Relaxed crystal structures

MgSiTeO5 (Cmcm), relaxed in r2SCAN+rVV10:
{"group": "Cmcm", "cell": {"a": 6.805, "b": 9.222, "c": 6.599}, "sites": [["Mg", "4a", 0, 0, 0], ["Si", "4c", 0, 0.2458, 0.25], ["Te", "4c", 0, 0.6425, 0.25], ["O", "4c", 0, 0.8497, 0.25], ["O", "8f", 0, 0.3477, 0.0567], ["O", "8g", 0.1757, 0.1225, 0.25]]}

MgSiTeO5 (C2/c), relaxed in r2SCAN+rVV10:
{"group": "C2/c", "cell": {"a": 17.251, "b": 9.601, "c": 5.026, "beta": 103.85}, "sites": [["Mg", "4e", 0, 0.0839, 0.25], ["Mg", "4e", 0, 0.2709, 0.75], ["Si", "8f", 0.1603, 0.0784, 0.0524], ["Te", "8f", 0.1372, 0.3637, 0.3462], ["O", "8f", 0.0642, 0.0841, 0.9667], ["O", "8f", 0.1971, 0.2238, 0.194], ["O", "8f", 0.1945, 0.9594, 0.2864], ["O", "8f", 0.0696, 0.2418, 0.4703], ["O", "8f", 0.0752, 0.4097, 1.0005]]}

MgSiTeO5 (R-3), relaxed in r2SCAN+rVV10:
{"group": "R-3", "cell": {"a": 5.167, "c": 58.633}, "sites": [["Si", "6c", 0, 0, 0.3059], ["Si", "6c", 0, 0, 0.3608], ["O", "6c", 0, 0, 0.3333], ["O", "18f", 0.4491, 0, 0.0366], ["Mg", "6c", 0, 0, 0.4457], ["Mg", "6c", 0, 0, 0.7789], ["Te", "6c", 0, 0, 0.1457], ["Te", "6c", 0, 0, 0.079], ["O", "18f", 0.3266, 0.0003, 0.1317], ["O", "18f", 0.673, -0.0002, 0.0928]]}

MgSiTeO5 (P212121), relaxed in r2SCAN+rVV10:
{"group": "P2_12_12_1", "cell": {"a": 7.299, "b": 9.106, "c": 5.85}, "sites": [["Mg", "4a", 0.2583, 0.4868, 0.2687], ["Si", "4a", 0.0809, 0.197, -0.0165], ["Te", "4a", 0.3362, 0.1972, 0.6185], ["O", "4a", 0.9134, 0.0844, 0.9916], ["O", "4a", 0.2798, 0.1166, 0.9395], ["O", "4a", 0.0865, 0.2944, 0.2257], ["O", "4a", 0.0981, 0.3021, 0.7515], ["O", "4a", 0.3834, 0.3936, 0.535]]}

MgSiTeO5 (P-1), relaxed in r2SCAN+rVV10:
{"group": "P-1", "cell": {"a": 5.649, "b": 4.882, "c": 8.695, "alpha": 86.48, "beta": 90.35, "gamma": 120.13}, "sites": [["Mg", "2i", 0.2985, 0.6272, 0.0155], ["Si", "2i", 0.8088, 0.9462, 0.2357], ["Te", "2i", 0.399, 0.1673, 0.3184], ["O", "2i", 0.3852, 1.0256, 0.1248], ["O", "2i", 0.9676, 0.2804, 0.1364], ["O", "2i", 0.6255, 0.6344, 0.1407], ["O", "2i", 1.0104, 0.865, 0.3463], ["O", "2i", 0.6046, 0.9511, 0.3761]]}

MgSiTeO5 (Pbcn), relaxed in r2SCAN+rVV10:
{"group": "Pbcn", "cell": {"a": 17.261, "b": 9.432, "c": 5.046}, "sites": [["Mg", "4c", 0, 0.0844, 0.25], ["Mg", "4c", 0, 0.2746, 0.75], ["Si", "8d", 0.1553, 0.0796, 0.9187], ["Te", "8d", 0.1341, 0.3676, 0.2346], ["O", "8d", 0.0618, 0.0859, 0.914], ["O", "8d", 0.1908, 0.2304, 0.0156], ["O", "8d", 0.1884, 0.9612, 0.1275], ["O", "8d", 0.0683, 0.2438, 0.4125], ["O", "8d", 0.0725, 0.4173, 0.944]]}

MgSiTeO5 (Pbcn), relaxed in r2SCAN+rVV10:
{"group": "Pbcn", "cell": {"a": 8.942, "b": 20.571, "c": 5.068}, "sites": [["Mg", "4c", 0, 0.0376, 0.25], ["Mg", "4c", 0, 0.1222, 0.75], ["Si", "8d", 0.3014, 0.0363, 0.9177], ["Te", "8d", 0.2509, 0.1673, 0.2212], ["O", "8d", 0.1203, 0.0399, 0.9156], ["O", "8d", 0.3683, 0.107, 0.0148], ["O", "8d", 0.3601, 0.9817, 0.1255], ["O", "8d", 0.1348, 0.1092, 0.4136], ["O", "8d", 0.1248, 0.1896, 0.9497]]}

MgSiTeO5 (P-1), relaxed in r2SCAN+rVV10:
{"group": "P-1", "cell": {"a": 5.083, "b": 8.07, "c": 10.154, "alpha": 100.72, "beta": 90.83, "gamma": 100.05}, "sites": [["Mg", "2i", 0.1497, 0.0855, 0.2589], ["Mg", "2i", 0.2681, 0.0953, 0.5671], ["Si", "2i", 0.1092, 0.3201, 0.8322], ["Si", "2i", 0.3627, 0.5329, 0.269], ["Te", "2i", 0.2815, 0.7191, 0.5965], ["Te", "2i", 0.3362, 0.7995, 0.9643], ["O", "2i", 0.0224, 0.2989, 0.9826], ["O", "2i", 0.0281, 0.8502, 0.5495], ["O", "2i", 0.0651, 0.5538, 0.2246], ["O", "2i", 0.0787, 0.14, 0.7344], ["O", "2i", 0.18, 0.8231, 0.8005], ["O", "2i", 0.3089, 0.011, 0.0781], ["O", "2i", 0.3616, 0.3383, 0.2871], ["O", "2i", 0.4224, 0.4193, 0.8433], ["O", "2i", 0.467, 0.0736, 0.3857], ["O", "2i", 0.4624, 0.6751, 0.4065]]}

MgSiTeO5 (C2/c), relaxed in r2SCAN+rVV10:
{"group": "C2/c", "cell": {"a": 5.468, "b": 14.805, "c": 5.4, "beta": 109.38}, "sites": [["Mg", "4e", 0, 0.28, 0.25], ["Si", "4e", 0, 0.9371, 0.25], ["Te", "4e", 0, 0.6087, 0.25], ["O", "4a", 0, 0, 0], ["O", "8f", 0.204, 0.3111, 0.6443], ["O", "8f", 0.2373, 0.378, 0.1463]]}
